Relaxed structures: P21/c CaTiSiO5(100) on P63/mmc BaAgSb(0001)

2 cells of CaTiSiO5(100) on 6 of BaAgSb(0001), with [010] along [01-10]; the film is strained by +3.6% and −3.6% in the plane and +0.5% along its normal. The learned potential PET-MAD placed the film on the substrate, for up to three pairs of terminations. DFT then relaxed up to 6 Å on each side of the interface, with the rest of the substrate held and the rest of the film rigid, and the same atoms of each slab alone.

The interface (30 Ag, 30 Ba, 32 Ca, 160 O, 30 Sb, 32 Si and 32 Ti atoms), relaxed in r2SCAN+rVV10:
346
Lattice="-7.2661 -4.1951 0 7.2661 -12.5853 0 0 0 61.44" pbc="T T F"
Ba 7.148 -12.65 6.676
Ba 4.726 -8.455 6.676
Ba 2.304 -4.26 6.676
Sb 0.002 -13.981 8.462
Ag 0.064 -11.15 8.502
Sb -2.42 -9.786 8.462
Ag -2.358 -6.955 8.502
Sb -4.843 -5.591 8.462
Ag -4.78 -2.76 8.502
Ag 4.799 -11.213 8.743
Sb 2.432 -9.781 8.702
Ag 2.377 -7.018 8.743
Sb 0.01 -5.586 8.702
Ag -0.045 -2.823 8.743
Sb -2.412 -1.391 8.702
Ba 0.022 -16.766 10.922
Ba -2.4 -12.571 10.922
Ba 2.393 -12.599 10.868
Ba -4.822 -8.376 10.922
Ba -0.029 -8.404 10.868
Ba -2.451 -4.209 10.868
Ag 0 -13.984 13.209
Sb 0 -11.187 13.209
Sb 4.844 -11.187 13.209
Ag -2.422 -9.789 13.209
Ag 2.422 -9.789 13.209
Sb -2.422 -6.992 13.209
Sb 2.422 -6.992 13.209
Ag -4.844 -5.593 13.209
Ag 0 -5.594 13.209
Sb -4.844 -2.797 13.209
Sb 0 -2.797 13.209
Ag -2.422 -1.398 13.209
Ba 2.422 -12.585 15.511
Ba 0 -8.39 15.511
Ba 4.844 -8.39 15.511
Ba -2.422 -4.195 15.511
Ba 2.422 -4.195 15.511
Ba 0 0 15.511
Sb 0 -13.984 17.813
Ag 0 -11.187 17.813
Ag 4.844 -11.187 17.813
Sb -2.422 -9.789 17.813
Sb 2.422 -9.789 17.813
Ag -2.422 -6.992 17.813
Ag 2.422 -6.992 17.813
Sb -4.844 -5.593 17.813
Sb 0 -5.594 17.813
Ag -4.844 -2.797 17.813
Ag 0 -2.797 17.813
Sb -2.422 -1.398 17.813
Ba 2.422 -12.585 20.116
Ba 0 -8.39 20.116
Ba 4.844 -8.39 20.116
Ba -2.422 -4.195 20.116
Ba 2.422 -4.195 20.116
Ba 0 0 20.116
Ag 0 -13.984 22.418
Sb 0 -11.187 22.418
Sb 4.844 -11.187 22.418
Ag -2.422 -9.789 22.418
Ag 2.422 -9.789 22.418
Sb -2.422 -6.992 22.418
Sb 2.422 -6.992 22.418
Ag -4.844 -5.593 22.418
Ag 0 -5.594 22.418
Sb -4.844 -2.797 22.418
Sb 0 -2.797 22.418
Ag -2.422 -1.398 22.418
Ba 2.435 -12.563 24.736
Ba 0.024 -8.383 24.734
Ba -2.4 -4.199 24.715
Ba 7.257 -12.587 24.759
Ba 4.848 -8.404 24.806
Ba 2.402 -4.203 24.784
Ag -4.835 -2.793 26.923
Ag 0.033 -11.2 27.045
Sb -2.417 -9.788 27.01
Ag -2.44 -6.971 26.983
Sb -4.874 -5.593 26.988
Sb -2.379 -1.412 26.989
Sb 0.024 -13.993 27.082
Sb -0.019 -5.541 27.103
Ag 4.928 -11.184 27.166
Sb 2.475 -9.807 27.16
Ag 2.469 -6.952 27.151
Ag 0.033 -2.77 27.184
Ba -0.009 -8.351 29.078
Ba 2.575 -12.797 29.307
Ba -2.74 -4.162 29.312
O -3.608 -2.222 31.152
O -2.348 -5.791 31.3
O 1.337 -12.209 31.42
O 0.363 -8.779 31.527
O 4.516 -12.394 31.977
O 1.014 -6.166 32.019
O -4.907 -5.28 32.04
O -1.247 -11.595 32.054
O -0.036 -16.584 32.208
O -3.571 -10.312 32.243
O 4.587 -9.705 32.205
O 1.025 -3.458 32.226
Si 4.443 -14.012 32.329
Si -3.475 -6.002 32.433
Si 0.155 -12.333 32.492
Ca 1.917 -15.469 32.551
Ti 5.851 -11.16 32.595
Ca 2.573 -10.696 32.599
Ca -1.606 -9.218 32.634
Si 0.931 -7.705 32.584
Ti 2.311 -4.843 32.607
Ca -0.843 -4.716 32.64
Ti 0.575 -1.636 32.574
Ti 4.295 -7.893 32.663
O -1.357 -2.129 32.661
O -0.044 -13.91 32.945
O -3.6 -7.599 32.863
O 2.363 -8.294 33.146
O 3.477 -14.104 33.654
O -0.228 -7.619 33.736
O -2.92 -5.134 33.711
O 0.642 -11.399 33.753
O 5.62 -11.462 34.423
O -6.328 -5.722 34.417
O 2.003 -5.134 34.437
O -2.537 -12.049 34.483
O 3.091 -10.813 34.931
O -5.547 -3.223 34.925
O -1.88 -9.504 34.955
O -0.534 -4.519 34.957
Ti 3.044 -14.41 35.541
Ca -0.244 -14.142 35.59
O 1.689 -13.1 35.564
Si 4.434 -11.468 35.58
Ti 1.226 -11.251 35.587
Si -1.985 -10.986 35.627
O 0.791 -9.404 35.578
Ca 2.697 -8.317 35.633
Ti -0.568 -8.083 35.597
Ca -3.857 -7.86 35.624
O -1.951 -6.802 35.625
Si 0.819 -5.156 35.601
Ti -2.42 -4.968 35.569
Si -5.672 -4.715 35.57
O -2.86 -3.14 35.604
Ca -0.995 -2.009 35.661
O 4.349 -12.993 36.145
O -4.306 -5.406 36.132
O -0.631 -11.654 36.232
O 0.736 -6.674 36.183
O -3.189 -10.946 36.708
O 4.995 -10.431 36.693
O -6.832 -4.675 36.7
O 1.375 -4.112 36.705
O 2.683 -14.832 37.478
O 1.82 -11.147 37.475
O -0.95 -8.539 37.478
O -1.813 -4.855 37.475
O 0.127 -14.126 37.98
O 2.453 -8.585 38
O -3.506 -7.834 37.98
O -1.18 -2.293 38
Si 1.502 -14.775 38.596
Ca 4.07 -13.289 38.606
O -2.149 -12.679 38.62
O 5.983 -12.172 38.617
Ca -0.193 -11.644 38.623
Ti 5.569 -10.41 38.614
Si 2.338 -10.1 38.608
Si -2.132 -8.482 38.596
Ti 3.792 -7.243 38.619
Ca 0.437 -6.997 38.606
O -5.782 -6.386 38.62
O 2.35 -5.879 38.617
Ca -3.826 -5.351 38.623
Ti 1.936 -4.117 38.614
Si -1.295 -3.807 38.608
Ti 0.159 -0.951 38.619
O 3.711 -10.736 39.232
O -2.26 -9.987 39.218
O 0.078 -4.444 39.232
O -5.894 -3.694 39.218
O 2.019 -13.725 39.731
O 1.16 -10.048 39.731
O -1.614 -7.433 39.731
O -2.473 -3.756 39.731
O -1.144 -14.418 40.506
O -4.777 -8.126 40.506
O 3.353 -7.601 40.51
O -0.28 -1.308 40.51
O 4.435 -13.21 40.993
O -0.493 -11.86 41.012
O 0.802 -6.917 40.993
O -4.126 -5.567 41.012
Ti 2.577 -13.501 41.615
Si -0.623 -13.362 41.635
O 2.171 -11.768 41.629
Ca 4.049 -10.603 41.62
Ti 0.692 -10.392 41.615
Ca -2.585 -10.168 41.604
O -0.609 -9.17 41.614
Si 2.17 -7.549 41.627
Ti -1.056 -7.209 41.615
Si -4.256 -7.07 41.635
O -1.462 -5.475 41.629
Ca 0.416 -4.31 41.62
Ti -2.941 -4.099 41.615
Ca -6.219 -3.875 41.604
O -4.242 -2.877 41.614
Si -1.463 -1.256 41.627
O 2.051 -9.063 42.234
O -1.582 -2.77 42.234
O 0.752 -14.004 42.252
O -2.881 -7.711 42.252
O -1.798 -13.307 42.76
O 6.324 -12.792 42.759
O -5.431 -7.014 42.76
O 2.691 -6.499 42.759
O 3.178 -13.499 43.499
O 0.408 -10.891 43.503
O -0.456 -7.207 43.499
O -3.225 -4.598 43.503
O 3.811 -10.937 44.025
O -2.148 -10.186 44.004
O 0.178 -4.644 44.025
O -5.781 -3.893 44.004
O -0.791 -15.031 44.645
Ca 1.165 -13.996 44.648
Ti 6.927 -12.762 44.639
Si 3.696 -12.451 44.633
Si -0.774 -10.834 44.62
Ti 5.149 -9.595 44.644
Ca 1.795 -9.349 44.631
O -4.424 -8.738 44.645
O 3.708 -8.231 44.642
Ca -2.468 -7.703 44.648
Ti 3.294 -6.469 44.639
Si 0.063 -6.159 44.633
Si -4.407 -4.542 44.62
Ti 1.516 -3.303 44.644
Ca -1.838 -3.056 44.631
O 0.075 -1.939 44.642
O -0.902 -12.339 45.243
O -4.536 -6.046 45.243
O 5.069 -13.088 45.257
O 1.436 -6.796 45.257
O 2.518 -12.4 45.756
O -0.256 -9.784 45.755
O -1.116 -6.108 45.756
O -3.889 -3.492 45.755
O -3.419 -10.478 46.531
O 4.711 -9.953 46.534
O -7.052 -4.185 46.531
O 1.078 -3.66 46.534
O 0.865 -14.212 47.037
O 2.16 -9.269 47.018
O -2.768 -7.919 47.037
O -1.473 -2.977 47.018
Ca 5.407 -12.955 47.644
Ti 2.05 -12.744 47.639
Ca -1.227 -12.52 47.629
O 0.749 -11.522 47.639
Ti 0.302 -9.561 47.639
Ca 1.774 -6.662 47.644
Ti -1.583 -6.451 47.639
Ca -4.861 -6.227 47.629
O -2.884 -5.23 47.639
Ti -3.331 -3.268 47.639
Si 0.735 -15.714 47.659
O 3.529 -14.12 47.654
Si 3.528 -9.901 47.652
Si -2.898 -9.422 47.659
O -0.104 -7.827 47.654
Si -0.105 -3.608 47.652
O 3.409 -11.415 48.258
O -1.523 -10.063 48.277
O -0.225 -5.122 48.258
O -5.156 -3.77 48.277
O -0.44 -15.659 48.784
O -4.073 -9.366 48.784
O 4.049 -8.851 48.783
O 0.416 -2.558 48.783
O 1.766 -13.243 49.527
O 0.902 -9.559 49.524
O -1.867 -6.95 49.527
O -2.731 -3.266 49.524
O 5.187 -13.307 50.047
O -0.777 -12.558 50.004
O 1.554 -7.014 50.047
O -4.41 -6.265 50.004
Si 0.569 -13.229 50.619
Ca 3.209 -11.747 50.637
O -3.055 -11.09 50.636
O 5.075 -10.596 50.647
Si 1.482 -8.528 50.633
Si -3.064 -6.936 50.619
Ca -0.424 -5.455 50.637
O -6.688 -4.798 50.636
O 1.442 -4.304 50.647
Si -2.151 -2.235 50.633
Ti 6.538 -11.96 50.699
Ca -1.084 -10.136 50.677
Ti 4.65 -8.851 50.699
Ti 2.905 -5.667 50.699
Ca -4.718 -3.843 50.677
Ti 1.017 -2.559 50.699
O 0.487 -14.693 51.319
O 2.798 -9.204 51.305
O -3.146 -8.4 51.319
O -0.835 -2.911 51.305
O 1.102 -12.118 51.734
O -2.532 -5.825 51.734
O 0.268 -8.492 51.765
O -3.365 -2.2 51.765
O -2.028 -12.765 52.474
O 6.05 -12.324 52.501
O -5.661 -6.472 52.474
O 2.417 -6.031 52.501
O 3.44 -11.777 53.053
O -0.193 -5.485 53.053
O -1.252 -10.255 53.164
O -4.884 -3.962 53.164
Ti 1.539 -12.077 53.529
Ti -2.094 -5.784 53.529
Ti 0.005 -8.773 53.565
Ti -3.628 -2.481 53.565
Si 4.902 -12.243 53.677
Si -1.553 -11.785 53.72
Si 1.269 -5.951 53.677
Si -5.186 -5.493 53.72
Ca 0.235 -15.186 53.831
Ca -3.398 -8.894 53.831
Ca 3.489 -9.386 53.928
Ca -0.144 -3.093 53.928
O 2.176 -13.941 53.982
O 1.323 -10.273 54.005
O -1.457 -7.649 53.982
O -2.31 -3.981 54.005
O 4.841 -13.805 54.212
O -0.147 -12.547 54.18
O 1.208 -7.512 54.212
O -3.78 -6.254 54.18
O 5.334 -11.046 54.633
O 1.701 -4.753 54.633
O -2.772 -11.717 54.723
O -6.405 -5.424 54.723

The strained slab of P21/c CaTiSiO5(100) alone (32 Ca, 160 O, 32 Si and 32 Ti atoms), relaxed in r2SCAN+rVV10:
256
Lattice="-7.2661 -4.1951 0 7.2661 -12.5853 0 0 0 38.4" pbc="T T F"
O 1.448 -12.613 7.668
O 0.538 -8.969 7.678
O -2.181 -6.299 7.655
O -3.104 -2.661 7.676
O 4.753 -12.527 8.049
O 1.128 -6.247 8.048
O -4.835 -5.484 8.046
O -1.202 -11.762 8.052
O 0.162 -16.549 8.332
O -3.476 -10.272 8.334
O 4.581 -9.803 8.323
O 0.942 -3.512 8.329
Ca 1.956 -15.047 8.386
Ca 2.387 -10.616 8.391
Ca -1.662 -8.81 8.411
Ca -1.262 -4.308 8.384
Si 4.652 -14.064 8.627
Si 0.181 -12.449 8.62
Si 1.022 -7.783 8.627
Si -3.445 -6.165 8.61
Ti 5.781 -11.148 8.732
Ti 4.356 -7.783 8.74
Ti 2.143 -4.858 8.727
Ti 0.728 -1.482 8.737
O -0.126 -13.963 9.209
O 2.484 -8.271 9.226
O -3.747 -7.684 9.19
O -1.15 -1.966 9.22
O 3.52 -13.933 9.813
O 0.631 -11.413 9.816
O -0.111 -7.651 9.812
O -3.008 -5.134 9.818
O -2.479 -12.002 10.536
O 5.585 -11.517 10.528
O -6.111 -5.704 10.534
O 1.951 -5.217 10.527
O 1.75 -15.739 11.011
O 3.077 -10.777 11
O -1.877 -9.453 11.005
O -0.558 -4.483 11.001
Ti 2.993 -14.317 11.613
Ca -0.265 -14.113 11.637
Ti 1.226 -11.143 11.613
Ti -0.64 -8.026 11.613
Ca -3.909 -7.8 11.628
Ti -2.407 -4.851 11.61
O -2.815 -3.095 11.647
Ca -0.939 -1.956 11.65
O 1.674 -13.088 11.653
Si 4.395 -11.45 11.675
Si -1.955 -10.93 11.683
O 0.82 -9.387 11.655
Ca 2.695 -8.249 11.652
O -1.959 -6.797 11.654
Si 0.762 -5.156 11.674
Si -5.59 -4.633 11.683
O 4.32 -12.957 12.282
O -0.61 -11.612 12.294
O 0.687 -6.663 12.279
O -4.246 -5.316 12.295
O -3.163 -10.931 12.768
O 4.99 -10.403 12.766
O -6.799 -4.637 12.767
O 1.354 -4.108 12.765
O 2.701 -14.826 13.524
O 1.837 -11.142 13.521
O -0.933 -8.534 13.524
O -1.797 -4.85 13.521
O 0.144 -14.121 14.026
O 2.47 -8.58 14.046
O -3.489 -7.829 14.026
O -1.163 -2.287 14.046
Si 1.518 -14.77 14.642
Si -2.115 -8.477 14.642
Ca 4.087 -13.284 14.652
O -2.132 -12.674 14.666
O 6 -12.167 14.663
Ca -0.176 -11.639 14.669
Ti 5.586 -10.405 14.66
Si 2.356 -10.094 14.655
Ti 3.809 -7.238 14.665
Ca 0.454 -6.992 14.652
O -5.765 -6.381 14.666
O 2.367 -5.874 14.663
Ca -3.809 -5.346 14.669
Ti 1.953 -4.112 14.66
Si -1.278 -3.802 14.655
Ti 0.176 -0.946 14.665
O 3.728 -10.731 15.278
O -2.243 -9.982 15.264
O 0.095 -4.439 15.278
O -5.877 -3.689 15.264
O 2.036 -13.72 15.777
O 1.177 -10.043 15.777
O -1.597 -7.427 15.777
O -2.456 -3.75 15.777
O -1.127 -14.413 16.552
O -4.76 -8.121 16.552
O 3.37 -7.596 16.556
O -0.263 -1.303 16.556
O 4.452 -13.205 17.039
O 0.819 -6.912 17.039
O -0.476 -11.855 17.058
O -4.109 -5.562 17.058
Ti 2.594 -13.496 17.661
Si -0.606 -13.357 17.681
O 2.188 -11.763 17.675
Ca 4.066 -10.598 17.666
Ti 0.709 -10.387 17.661
Ca -2.568 -10.163 17.65
O -0.592 -9.165 17.66
Si 2.187 -7.544 17.674
Ti -1.039 -7.204 17.661
Si -4.239 -7.065 17.681
O -1.445 -5.47 17.675
Ca 0.433 -4.305 17.666
Ti -2.924 -4.094 17.661
Ca -6.202 -3.87 17.65
O -4.225 -2.872 17.66
Si -1.446 -1.251 17.674
O 0.769 -13.999 18.298
O 2.068 -9.058 18.28
O -2.864 -7.706 18.298
O -1.565 -2.765 18.28
O -1.781 -13.302 18.806
O 6.341 -12.787 18.805
O -5.414 -7.009 18.806
O 2.708 -6.494 18.805
O 3.195 -13.494 19.545
O 0.425 -10.886 19.549
O -0.439 -7.202 19.545
O -3.208 -4.593 19.549
O 3.828 -10.932 20.071
O -2.131 -10.181 20.05
O 0.195 -4.639 20.071
O -5.764 -3.888 20.05
O -0.774 -15.026 20.691
Ca 1.182 -13.991 20.694
Ti 6.944 -12.757 20.685
Si 3.713 -12.446 20.679
Si -0.757 -10.829 20.666
Ti 5.166 -9.59 20.689
Ca 1.812 -9.344 20.677
O -4.407 -8.733 20.691
O 3.725 -8.226 20.688
Ca -2.451 -7.698 20.694
Ti 3.311 -6.464 20.685
Si 0.08 -6.154 20.679
Si -4.39 -4.536 20.666
Ti 1.533 -3.298 20.689
Ca -1.821 -3.051 20.677
O 0.092 -1.934 20.688
O 5.086 -13.083 21.303
O -0.886 -12.334 21.289
O 1.453 -6.791 21.303
O -4.519 -6.041 21.289
O 2.534 -12.395 21.802
O -0.239 -9.779 21.802
O -1.098 -6.102 21.802
O -3.872 -3.487 21.802
O -3.402 -10.473 22.577
O 4.728 -9.948 22.58
O -7.035 -4.18 22.577
O 1.095 -3.655 22.58
O 0.882 -14.207 23.083
O 2.177 -9.264 23.064
O -2.751 -7.914 23.083
O -1.456 -2.972 23.064
Si 0.752 -15.709 23.705
O 3.546 -14.115 23.7
Ca 5.424 -12.95 23.69
Ti 2.067 -12.739 23.686
Ca -1.21 -12.515 23.675
O 0.766 -11.517 23.685
Si 3.545 -9.896 23.698
Ti 0.319 -9.556 23.685
Si -2.881 -9.416 23.705
O -0.087 -7.822 23.7
Ca 1.791 -6.657 23.69
Ti -1.566 -6.446 23.686
Ca -4.844 -6.222 23.675
O -2.867 -5.224 23.685
Si -0.088 -3.603 23.698
Ti -3.314 -3.263 23.685
O 3.426 -11.41 24.304
O -1.506 -10.058 24.323
O -0.208 -5.117 24.304
O -5.139 -3.765 24.323
O -0.423 -15.654 24.83
O -4.056 -9.361 24.83
O 4.066 -8.846 24.829
O 0.433 -2.553 24.829
O 1.783 -13.238 25.573
O 0.919 -9.554 25.57
O -1.85 -6.945 25.573
O -2.714 -3.261 25.57
O 5.204 -13.302 26.093
O -0.76 -12.553 26.05
O 1.571 -7.009 26.093
O -4.393 -6.26 26.05
Si 0.586 -13.224 26.665
Ti 6.555 -11.955 26.744
Ca 3.227 -11.742 26.683
O -3.038 -11.085 26.682
O 5.092 -10.591 26.693
Ca -1.068 -10.131 26.723
Ti 4.667 -8.846 26.745
Si 1.499 -8.523 26.679
Si -3.047 -6.931 26.665
Ti 2.922 -5.662 26.744
Ca -0.407 -5.45 26.683
O -6.671 -4.792 26.682
O 1.459 -4.299 26.693
Ca -4.7 -3.838 26.723
Ti 1.034 -2.554 26.745
Si -2.134 -2.23 26.679
O 0.504 -14.687 27.365
O 2.815 -9.198 27.351
O -3.129 -8.395 27.365
O -0.818 -2.906 27.351
O 1.119 -12.112 27.78
O 0.285 -8.487 27.811
O -2.515 -5.82 27.78
O -3.348 -2.194 27.811
O -2.011 -12.76 28.52
O 6.067 -12.319 28.547
O -5.644 -6.467 28.52
O 2.434 -6.026 28.547
O 3.457 -11.772 29.099
O -0.176 -5.48 29.099
O -1.234 -10.249 29.21
O -4.867 -3.957 29.21
Ti 1.556 -12.072 29.575
Ti 0.022 -8.768 29.611
Ti -2.077 -5.779 29.575
Ti -3.611 -2.476 29.611
Si 4.919 -12.238 29.723
Si 1.286 -5.946 29.723
Si -1.536 -11.78 29.766
Si -5.169 -5.488 29.766
Ca 0.252 -15.181 29.877
Ca -3.381 -8.889 29.877
O 2.193 -13.936 30.027
Ca 3.506 -9.381 29.974
O -1.44 -7.644 30.027
Ca -0.127 -3.088 29.974
O 1.34 -10.268 30.051
O -2.293 -3.976 30.051
O -0.13 -12.542 30.226
O -3.763 -6.249 30.226
O 4.858 -13.799 30.258
O 1.225 -7.507 30.258
O 5.351 -11.041 30.679
O 1.718 -4.748 30.679
O -2.755 -11.712 30.769
O -6.388 -5.419 30.769
